Relaxed structures: P6/mmm TaB2(10-11) on C2/m CuAl(11-2)

4 cells of TaB2(10-11) on 1 of CuAl(11-2), with [1-210] along [1-10]; the film is strained by +2.2% and +0.4% in the plane and −0.4% along its normal. The learned potential PET-MAD placed the film on the substrate, for up to three pairs of terminations. DFT then relaxed up to 6 Å on each side of the interface, with the rest of the substrate held and the rest of the film rigid, and the same atoms of each slab alone.

The interface (25 Al, 48 B, 25 Cu and 24 Ta atoms), relaxed in r2SCAN+rVV10:
122
Lattice="6.3022 0 0 0.0101 8.5358 0 0 0 38.4" pbc="T T F"
Cu 6.159 2.553 7.233
Cu 1.83 1.187 7.617
Al 1.92 3.657 7.772
Al 1.249 7.318 7.92
Al 3.72 8.312 7.977
Cu 3.179 5.827 8.062
Cu 3.994 2.217 8.327
Al 5.208 4.437 8.335
Al 6.101 0.803 8.884
Cu 5.325 6.84 8.912
Cu 1.034 5.375 9.397
Cu 3.105 4.062 9.978
Al 2.356 1.536 10.067
Al 3.083 6.561 10.395
Cu 4.448 0.136 10.542
Al 4.907 2.659 10.637
Cu 5.301 5.136 10.855
Al 0.378 7.273 10.945
Al 1.137 3.747 11.346
Cu 0.333 1.229 11.418
Cu 2.388 8.36 11.96
Al 3.638 4.455 12.512
Cu 4.421 6.973 12.485
Al 4.406 0.922 12.901
Cu 5.765 3.048 13.025
Al 6.196 5.558 13.188
Cu 0.324 8.068 13.35
Al 1.673 1.658 13.474
Cu 1.664 4.138 13.915
Al 2.446 6.642 13.88
Cu 3.69 2.771 14.444
Cu 5.741 1.343 14.96
Al 4.926 7.35 14.995
Al 5.703 3.825 15.459
Cu 0.758 5.954 15.544
Al 1.163 8.42 15.737
Cu 1.605 2.423 15.912
Al 2.983 4.539 16.072
Al 3.727 0.998 16.245
Cu 2.952 7.005 16.428
Cu 5.003 5.765 16.934
Al 6.248 1.563 17.502
Cu 0.776 4.34 17.499
Cu 2.063 0.338 17.966
Al 0.677 6.764 18.188
Al 4.906 3.786 18.414
Al 2.28 2.837 18.543
Cu 2.86 5.422 18.477
Cu 4.216 1.406 18.611
Al 4.274 7.519 18.627
B 4.25 2.547 20.316
B 2.708 6.755 20.255
B 5.873 6.775 20.261
B 1.105 2.483 20.4
Ta 1.111 4.904 20.645
Ta 2.684 0.632 20.715
Ta 5.852 0.646 20.689
Ta 4.263 4.913 20.788
B 5.847 3.09 20.908
B 4.285 7.319 20.937
B 1.14 7.355 20.875
B 2.686 3.075 20.983
B 4.285 8.485 22.334
B 2.686 4.223 22.371
B 5.858 4.207 22.364
B 1.13 8.466 22.36
Ta 1.133 2.363 22.743
Ta 4.289 2.37 22.724
Ta 5.869 6.643 22.703
Ta 2.696 6.658 22.722
B 5.85 0.518 23.041
B 1.121 4.791 23.039
B 2.695 0.515 23.052
B 4.272 4.779 23.076
B 2.704 1.663 24.431
B 5.844 1.66 24.432
B 1.128 5.931 24.428
B 4.281 5.937 24.428
Ta 2.7 4.074 24.792
Ta 5.851 4.077 24.798
Ta 4.282 8.343 24.774
Ta 1.132 8.353 24.788
B 1.122 2.242 25.123
B 4.274 2.242 25.123
B 2.703 6.51 25.123
B 5.854 6.51 25.123
B 1.124 3.363 26.503
B 4.275 3.363 26.503
B 2.704 7.631 26.503
B 5.856 7.631 26.503
Ta 2.697 1.509 26.847
Ta 5.848 1.509 26.847
Ta 1.126 5.777 26.847
Ta 4.278 5.777 26.847
B 2.7 3.927 27.189
B 5.851 3.927 27.189
B 1.129 8.195 27.189
B 4.281 8.195 27.189
B 1.121 0.809 28.574
B 4.272 0.809 28.574
B 2.701 5.077 28.574
B 5.853 5.077 28.574
Ta 1.123 3.227 28.892
Ta 4.274 3.227 28.892
Ta 2.703 7.495 28.892
Ta 5.854 7.495 28.892
B 2.697 1.403 29.252
B 5.848 1.403 29.252
B 1.126 5.671 29.252
B 4.277 5.671 29.252
Ta 1.121 0.683 30.877
Ta 4.272 0.683 30.877
Ta 2.701 4.951 30.877
Ta 5.852 4.951 30.877
B 2.698 2.507 30.998
B 5.849 2.507 30.998
B 1.127 6.775 30.998
B 4.278 6.775 30.998
B 1.122 3.157 31.275
B 4.273 3.157 31.275
B 2.703 7.425 31.275
B 5.854 7.425 31.275

The strained slab of P6/mmm TaB2(10-11) alone (48 B and 24 Ta atoms), relaxed in r2SCAN+rVV10:
72
Lattice="6.3022 0 0 0.0101 8.5358 0 0 0 24" pbc="T T F"
B 1.118 2.396 6.521
B 4.269 2.396 6.521
B 2.698 6.663 6.521
B 5.85 6.663 6.521
B 2.694 3.025 6.829
B 5.845 3.025 6.829
B 1.123 7.293 6.829
B 4.274 7.293 6.828
Ta 2.691 0.578 6.94
Ta 5.841 0.578 6.94
Ta 1.12 4.846 6.94
Ta 4.271 4.846 6.94
B 2.695 4.136 8.553
B 5.846 4.136 8.553
B 1.124 8.403 8.553
B 4.276 8.403 8.553
Ta 1.117 2.31 8.926
Ta 4.269 2.31 8.926
Ta 2.698 6.578 8.926
Ta 5.849 6.578 8.926
B 2.691 0.471 9.232
B 5.842 0.471 9.232
B 1.12 4.738 9.232
B 4.271 4.739 9.232
B 2.692 1.632 10.613
B 5.843 1.632 10.613
B 1.121 5.9 10.613
B 4.272 5.9 10.613
Ta 2.695 4.053 10.972
Ta 5.846 4.053 10.972
Ta 1.124 8.321 10.972
Ta 4.275 8.321 10.972
B 1.117 2.209 11.31
B 4.268 2.209 11.31
B 2.698 6.477 11.31
B 5.849 6.477 11.31
B 1.118 3.33 12.691
B 4.27 3.33 12.691
B 2.699 7.598 12.691
B 5.85 7.598 12.691
Ta 2.692 1.476 13.034
Ta 5.843 1.476 13.034
Ta 1.121 5.744 13.034
Ta 4.272 5.744 13.034
B 2.695 3.894 13.376
B 5.846 3.894 13.376
B 1.124 8.162 13.376
B 4.275 8.162 13.376
B 1.116 0.777 14.762
B 4.267 0.777 14.762
B 2.696 5.045 14.762
B 5.847 5.045 14.762
Ta 1.117 3.194 15.079
Ta 4.268 3.194 15.079
Ta 2.698 7.462 15.079
Ta 5.849 7.462 15.079
B 2.691 1.37 15.44
B 5.842 1.37 15.44
B 1.121 5.638 15.44
B 4.272 5.638 15.44
Ta 1.115 0.65 17.064
Ta 4.266 0.65 17.064
Ta 2.696 4.918 17.064
Ta 5.847 4.918 17.064
B 2.692 2.474 17.186
B 5.843 2.474 17.186
B 1.122 6.742 17.186
B 4.273 6.742 17.186
B 1.117 3.125 17.463
B 4.268 3.125 17.463
B 2.697 7.392 17.463
B 5.849 7.392 17.463

The interface (25 Al, 48 B, 25 Cu and 24 Ta atoms), relaxed in r2SCAN+rVV10:
122
Lattice="6.3022 0 0 0.0101 8.5358 0 0 0 38.4" pbc="T T F"
Cu 1.863 1.138 7.299
Al 1.257 7.365 7.634
Al 3.765 8.29 7.63
Al 1.709 3.488 7.678
Cu 3.208 5.741 7.735
Cu 3.946 2.247 8.01
Al 5.293 4.324 8.085
Al 6.083 1.038 8.431
Cu 5.335 6.806 8.573
Cu 1.04 5.389 9.045
Cu 3.118 4.082 9.68
Al 2.361 1.5 9.769
Al 3.103 6.582 10.038
Cu 4.489 0.141 10.176
Al 4.886 2.647 10.338
Cu 5.31 5.143 10.548
Al 0.384 7.286 10.597
Al 1.127 3.74 11
Cu 0.33 1.224 11.085
Cu 2.393 8.35 11.631
Al 3.638 4.455 12.181
Cu 4.432 6.975 12.152
Al 4.406 0.922 12.57
Cu 5.765 3.048 12.694
Al 6.196 5.558 12.857
Cu 0.324 8.068 13.019
Al 1.673 1.658 13.143
Al 2.45 6.661 13.532
Cu 1.668 4.144 13.56
Cu 3.676 2.773 14.135
Cu 5.705 1.337 14.645
Al 4.969 7.347 14.661
Al 5.696 3.855 15.081
Cu 0.809 5.932 15.278
Al 1.148 8.411 15.445
Cu 1.617 2.451 15.539
Al 2.917 4.548 15.895
Al 3.673 1.003 16.017
Cu 3.016 7.031 15.96
Cu 5.037 5.713 16.576
Al 6.087 1.799 17.017
Cu 0.624 4.211 17.245
Cu 2.164 0.036 17.69
Al 0.492 6.752 18.085
Al 2.204 2.569 18.151
Al 4.7 3.962 18.242
Al 3.928 6.987 18.285
Cu 4.221 1.154 18.561
Cu 2.241 4.992 18.863
Cu 0.391 0.684 18.989
B 2.126 1.455 20.224
B 0.573 5.724 20.23
B 3.728 5.734 20.216
B 5.29 1.491 20.32
Ta 0.552 3.32 20.6
Ta 3.697 3.29 20.647
Ta 2.132 7.578 20.576
Ta 5.296 7.556 20.651
B 3.7 0.884 20.839
B 5.302 5.14 20.779
B 2.137 5.162 20.928
B 0.559 0.904 20.977
B 2.121 4 22.282
B 5.286 4.014 22.26
B 0.575 8.264 22.296
B 3.704 8.269 22.266
Ta 3.713 5.837 22.627
Ta 0.573 5.858 22.642
Ta 2.128 1.581 22.661
Ta 5.281 1.579 22.66
B 0.55 3.436 22.959
B 3.714 3.432 22.98
B 2.147 7.697 22.959
B 5.285 7.695 22.973
B 2.143 6.551 24.346
B 0.556 2.289 24.353
B 3.709 2.293 24.361
B 5.285 6.557 24.353
Ta 2.135 4.138 24.706
Ta 5.285 4.145 24.7
Ta 0.565 8.403 24.713
Ta 3.716 8.409 24.706
B 2.133 1.709 25.045
B 5.284 1.709 25.045
B 0.562 5.976 25.045
B 3.713 5.976 25.045
B 2.131 0.588 26.425
B 5.282 0.588 26.425
B 0.561 4.856 26.425
B 3.712 4.856 26.425
Ta 0.558 2.442 26.769
Ta 3.709 2.442 26.769
Ta 2.139 6.71 26.769
Ta 5.29 6.71 26.769
B 0.555 0.023 27.111
B 3.706 0.023 27.111
B 2.136 4.291 27.111
B 5.287 4.291 27.111
B 2.134 3.141 28.496
B 5.285 3.141 28.496
B 0.564 7.409 28.496
B 3.715 7.409 28.496
Ta 2.132 0.724 28.814
Ta 5.284 0.724 28.814
Ta 0.562 4.992 28.814
Ta 3.713 4.992 28.814
B 0.558 2.547 29.174
B 3.71 2.547 29.174
B 2.139 6.815 29.174
B 5.29 6.815 29.174
Ta 2.135 3.267 30.799
Ta 5.286 3.267 30.799
Ta 0.564 7.535 30.799
Ta 3.715 7.535 30.799
B 0.557 1.444 30.92
B 3.709 1.444 30.92
B 2.138 5.712 30.92
B 5.289 5.712 30.92
B 2.133 0.793 31.197
B 5.284 0.793 31.197
B 0.562 5.061 31.197
B 3.713 5.061 31.197

The interface (25 Al, 48 B, 25 Cu and 24 Ta atoms), relaxed in r2SCAN+rVV10:
122
Lattice="6.3022 0 0 0.0101 8.5358 0 0 0 38.4" pbc="T T F"
Al 3.729 8.333 7.305
Cu 3.199 5.82 7.418
Al 1.278 7.46 7.505
Al 1.531 3.224 7.713
Cu 3.858 2.219 7.811
Al 5.266 4.297 7.803
Al 6.042 1.057 8.113
Cu 5.325 6.798 8.277
Cu 1.033 5.372 8.769
Al 2.221 1.096 9.244
Cu 3.146 4.152 9.353
Al 3.09 6.616 9.744
Cu 4.483 0.145 9.886
Al 4.819 2.637 10.09
Cu 5.314 5.143 10.275
Al 0.372 7.294 10.31
Al 1.15 3.696 10.697
Cu 0.32 1.233 10.796
Cu 2.389 8.354 11.376
Al 3.626 4.461 11.908
Cu 4.427 6.976 11.865
Al 4.406 0.922 12.282
Cu 5.765 3.048 12.405
Al 6.196 5.558 12.568
Cu 0.324 8.068 12.731
Al 1.673 1.658 12.855
Al 2.45 6.661 13.244
Cu 1.668 4.144 13.271
Cu 3.685 2.764 13.821
Cu 5.735 1.355 14.36
Al 4.923 7.384 14.406
Al 5.715 3.803 14.774
Cu 0.807 5.963 14.891
Al 1.184 8.431 15.066
Cu 1.66 2.381 15.285
Al 2.964 4.533 15.516
Al 3.808 1.071 15.746
Cu 2.988 7.029 15.897
Cu 5.038 5.637 16.203
Cu 0.768 4.237 16.799
Al 6.149 1.891 16.946
Cu 2.022 0.576 17.19
Al 0.788 6.651 17.323
Al 4.518 7.189 17.945
Al 2.408 2.86 17.974
Al 5.033 4.136 18.236
Cu 2.755 5.24 18.188
Cu 4.174 1.164 18.344
Cu 0.084 0.119 18.555
Cu 2.401 7.58 18.95
B 2.535 4.053 20.121
B 4.128 8.359 20.137
B 5.681 4.079 20.275
B 0.964 8.365 20.35
Ta 2.52 1.679 20.602
Ta 0.96 5.91 20.631
Ta 4.092 5.918 20.609
Ta 5.665 1.696 20.656
B 0.953 3.492 20.744
B 4.085 3.503 20.84
B 5.678 7.757 20.8
B 2.534 7.794 20.955
B 0.946 2.381 22.272
B 4.08 2.36 22.267
B 2.526 6.61 22.277
B 5.672 6.626 22.267
Ta 2.512 4.199 22.633
Ta 5.67 4.202 22.634
Ta 4.109 8.467 22.623
Ta 0.95 8.482 22.655
B 2.515 1.794 22.958
B 5.667 1.787 22.961
B 0.941 6.053 22.957
B 4.1 6.051 22.958
B 2.521 0.632 24.337
B 5.662 0.643 24.348
B 0.943 4.904 24.342
B 4.096 4.899 24.338
Ta 0.936 2.493 24.704
Ta 4.095 2.492 24.699
Ta 2.522 6.753 24.697
Ta 5.674 6.762 24.699
B 0.939 0.059 25.034
B 4.09 0.059 25.034
B 2.52 4.327 25.034
B 5.671 4.327 25.034
B 2.518 3.206 26.414
B 5.669 3.206 26.414
B 0.948 7.474 26.414
B 4.099 7.474 26.414
Ta 2.516 0.792 26.758
Ta 5.667 0.792 26.758
Ta 0.945 5.06 26.758
Ta 4.096 5.06 26.758
B 0.942 2.642 27.1
B 4.093 2.642 27.1
B 2.523 6.91 27.1
B 5.674 6.91 27.1
B 0.941 1.492 28.486
B 4.092 1.492 28.486
B 2.521 5.76 28.486
B 5.672 5.76 28.486
Ta 2.519 3.342 28.803
Ta 5.671 3.342 28.803
Ta 0.949 7.61 28.803
Ta 4.1 7.61 28.803
B 2.516 0.898 29.164
B 5.667 0.898 29.164
B 0.945 5.166 29.164
B 4.097 5.166 29.164
Ta 0.941 1.618 30.788
Ta 4.092 1.618 30.788
Ta 2.522 5.886 30.788
Ta 5.673 5.886 30.788
B 0.944 4.062 30.909
B 4.096 4.062 30.909
B 2.525 8.33 30.909
B 5.676 8.33 30.909
B 2.52 3.412 31.186
B 5.671 3.412 31.186
B 0.949 7.68 31.186
B 4.1 7.68 31.186
